Relaxed surfaces of Sr3Pt2O7 (Cmc21)

Miller indices refer to the conventional cell with roughly a = 20.9 Å, b = 5.5 Å, c = 5.6 Å. A slab's termination, or an adsorbate's site, needn't be the most stable one. Unless it was free, the lattice is the bulk crystal's, which may come from another functional.

A (100) slab (14 O, 4 Pt and 6 Sr atoms), relaxed in r2SCAN:
24
Lattice="5.5204 0 0 0 5.6147 0 0 0 23.5011" pbc="T T F"
O 1.595 0.006 7.689
O 3.926 2.814 7.689
Sr 1.41 2.543 7.845
Sr 4.11 5.35 7.845
O 5.233 1.124 9.393
O 0.287 3.931 9.393
Pt 1.382 0.001 9.71
Pt 4.138 2.808 9.71
O 2.439 1.718 9.989
O 3.081 4.525 9.989
Sr 4.1 0.282 11.751
O 4.547 2.753 11.751
Sr 1.421 3.089 11.751
O 0.974 5.56 11.751
O 2.439 1.718 13.512
O 3.081 4.525 13.512
Pt 1.382 0.001 13.791
Pt 4.138 2.808 13.791
O 5.233 1.124 14.108
O 0.287 3.931 14.108
Sr 1.41 2.543 15.656
Sr 4.11 5.35 15.656
O 1.595 0.006 15.812
O 3.926 2.814 15.812
